Relaxed point defects in LaIr4B4 (P42/n)

Each is one defect in a periodic cell, named by the atoms that it adds and removes. Nearby atoms may have rearranged, and its site needn't be the most stable one. Unless it was free, the lattice is the bulk crystal's, which may come from another functional.

One interstitial H atom (B16HIr16La4), relaxed in PBEsol with the lattice free:
37
Lattice="-0.0041 0.0064 -7.9226 -7.646 -0.0201 19.8025 0.0142 7.6753 19.8002" pbc="T T T"
B -0.196 0.68 -4.503
Ir -1.028 0.692 -2.522
B -0.201 0.689 -0.542
B -3.104 0.256 1.43
Ir -1.03 0.712 1.441
Ir -3.076 1.061 3.43
Ir -0.666 2.732 3.44
B -3.066 0.18 5.392
B -0.662 3.614 5.396
Ir -3.077 1.052 7.366
Ir -0.674 2.74 7.363
H -0.76 5.432 8.857
Ir -2.717 3.102 9.366
B -0.594 3.387 9.37
B -3.555 3.118 11.339
La -5.673 1.872 12.886
Ir -2.709 3.111 13.316
La -1.897 5.777 14.766
B -3.535 3.115 15.3
B -3.981 4.524 16.437
La -5.688 1.914 16.86
Ir -4.861 4.519 18.422
La -1.89 5.717 18.867
B -4.038 4.513 20.404
B -6.867 3.977 22.403
Ir -4.853 4.511 22.383
Ir -6.912 4.902 24.347
Ir -4.464 6.56 24.346
B -6.912 4.047 26.327
B -4.458 7.401 26.328
Ir -6.938 4.867 28.323
Ir -4.477 6.588 28.321
Ir -6.519 6.956 30.31
B -4.469 7.435 30.302
B -7.389 6.946 32.274
Ir -6.514 6.939 34.241
B -7.227 7.027 36.236
